Relaxed crystal structures

CsSrTaO4 (P212121), relaxed in r2SCAN:
{"group": "P2_12_12_1", "cell": {"a": 7.903, "b": 6.182, "c": 10.616}, "sites": [["Cs", "4a", 0.6688, 0.2602, 0.1677], ["Sr", "4a", 1.0025, 0.2394, 0.4654], ["Ta", "4a", 0.2192, 0.2733, 0.1697], ["O", "4a", 0.0076, 0.3981, 0.1777], ["O", "4a", 0.3031, 0.2618, 0.3337], ["O", "4a", 0.2371, 1.0047, 0.0887], ["O", "4a", 0.3369, 0.4771, 0.0775]]}

RbSrTaO4 (P4/nmm), relaxed in r2SCAN:
{"group": "P4/nmm", "origin": 2, "cell": {"a": 3.993, "c": 13.631}, "sites": [["Rb", "2c", 0.25, 0.25, 0.0936], ["Sr", "2c", 0.25, 0.25, 0.4047], ["Ta", "2c", 0.25, 0.25, 0.7382], ["O", "2c", 0.25, 0.25, 0.5836], ["O", "2c", 0.25, 0.25, 0.8747], ["O", "4f", 0.75, 0.25, 0.2741]]}

KSrTaO4 (Cmcm), relaxed in r2SCAN:
{"group": "Cmcm", "cell": {"a": 3.994, "b": 17.075, "c": 5.982}, "sites": [["K", "4c", 0, 0.4159, 0.25], ["Sr", "4c", 0, 0.7299, 0.25], ["Ta", "4c", 0, 0.0798, 0.25], ["O", "4a", 0, 0, 0], ["O", "4c", 0, 0.5788, 0.25], ["O", "8f", 0, 0.1671, 0.0318]]}

SrInGaO4 (Pnma), relaxed in r2SCAN:
{"group": "Pnma", "cell": {"a": 11.877, "b": 6.742, "c": 5.237}, "sites": [["In", "4a", 0, 0, 0], ["Sr", "4c", 0.2751, 0.25, 0.984], ["Ga", "4c", 0.0781, 0.25, 0.4247], ["O", "4c", 0.0763, 0.25, 0.7715], ["O", "4c", 0.4411, 0.25, 0.2673], ["O", "8d", 0.1406, 0.0323, 0.2594]]}

SrLuGaO4 (Pnma), relaxed in r2SCAN:
{"group": "Pnma", "cell": {"a": 11.952, "b": 6.85, "c": 5.247}, "sites": [["Lu", "4a", 0, 0, 0], ["Sr", "4c", 0.2772, 0.25, 0.9852], ["Ga", "4c", 0.0829, 0.25, 0.424], ["O", "4c", 0.0742, 0.25, 0.7708], ["O", "4c", 0.4438, 0.25, 0.2609], ["O", "8d", 0.1451, 0.0354, 0.2613]]}

SrLuO(BO3) (Pnma), relaxed in r2SCAN:
{"group": "Pnma", "cell": {"a": 10.875, "b": 3.555, "c": 9.619}, "sites": [["Lu", "4c", 0.1093, 0.25, 0.5773], ["Sr", "4c", 0.0863, 0.25, 0.1545], ["B", "4c", 0.2034, 0.25, 0.8636], ["O", "4c", 0.0763, 0.25, 0.8684], ["O", "4c", 0.2626, 0.25, 0.7364], ["O", "4c", 0.2696, 0.25, 0.9865], ["O", "4c", 0.0006, 0.25, 0.3849]]}

SrCdSnO4 (P21/c), relaxed in r2SCAN:
{"group": "P2_1/c", "cell": {"a": 6.636, "b": 11.481, "c": 9.847, "beta": 89.22}, "sites": [["Sr", "4e", 0.1248, 0.6437, 0.7658], ["Sr", "4e", 0.6276, 0.6587, 0.7496], ["Cd", "4e", 0.1221, 0.1118, 0.4148], ["Sn", "4e", 0.628, 0.1023, 0.4189], ["Sn", "4e", 0.1265, 0.6123, 0.4352], ["Cd", "4e", 0.6216, 0.612, 0.4266], ["O", "4e", 0.0976, 0.1746, 0.1907], ["O", "4e", 0.6481, 0.1604, 0.2142], ["O", "4e", 0.1478, 0.4834, 0.1226], ["O", "4e", 0.6008, 0.4719, 0.1176], ["O", "4e", 0.1474, 0.7827, 0.5145], ["O", "4e", 0.602, 0.7865, 0.5392], ["O", "4e", 0.1031, 0.4305, 0.4137], ["O", "4e", 0.6512, 0.4213, 0.4242]]}

Sr16Pb7TiO32 (P2/m), relaxed in r2SCAN:
{"group": "P2/m", "cell": {"a": 6.148, "b": 13.942, "c": 10.086, "beta": 89.74}, "sites": [["Ti", "1a", 0, 0, 0], ["Pb", "2i", 0, 0.2454, 0], ["Pb", "1b", 0, 0.5, 0], ["Pb", "1g", 0.5, 0, 0.5], ["Pb", "2l", 0.5, 0.2478, 0.5], ["Pb", "1h", 0.5, 0.5, 0.5], ["Sr", "4o", 0.074, 0.1221, 0.3146], ["Sr", "4o", 0.075, 0.3736, 0.3189], ["Sr", "4o", 0.576, 0.1212, 0.1757], ["Sr", "4o", 0.5741, 0.3742, 0.1808], ["O", "4o", 0.2118, 0.1118, 0.0496], ["O", "4o", 0.2247, 0.3727, 0.0511], ["O", "4o", 0.7269, 0.1241, 0.4486], ["O", "4o", 0.7246, 0.3741, 0.4487], ["O", "2m", 0.3714, 0, 0.3067], ["O", "4o", 0.3679, 0.2478, 0.3053], ["O", "2n", 0.3661, 0.5, 0.3069], ["O", "2m", 0.877, 0, 0.1771], ["O", "4o", 0.8655, 0.2478, 0.1915], ["O", "2n", 0.8675, 0.5, 0.1932]]}
